Relaxed structures: Ni3Sn with Sb on 3 of 6 Sn sites

The cell and atoms relaxed within their starting symmetry. The learned potential PET-MAD chose the sites of any additives.

The crystal (Ni6SbSn), relaxed in r2SCAN:
{"group": "P-6m2", "cell": {"a": 5.234, "c": 4.224}, "sites": [["Ni", "3j", 0.1618, 0.3236, 0], ["Ni", "3k", 0.3206, 0.1603, 0.5], ["Sb", "1d", "1/3", "2/3", 0.5], ["Sn", "1e", "2/3", "1/3", 0]]}
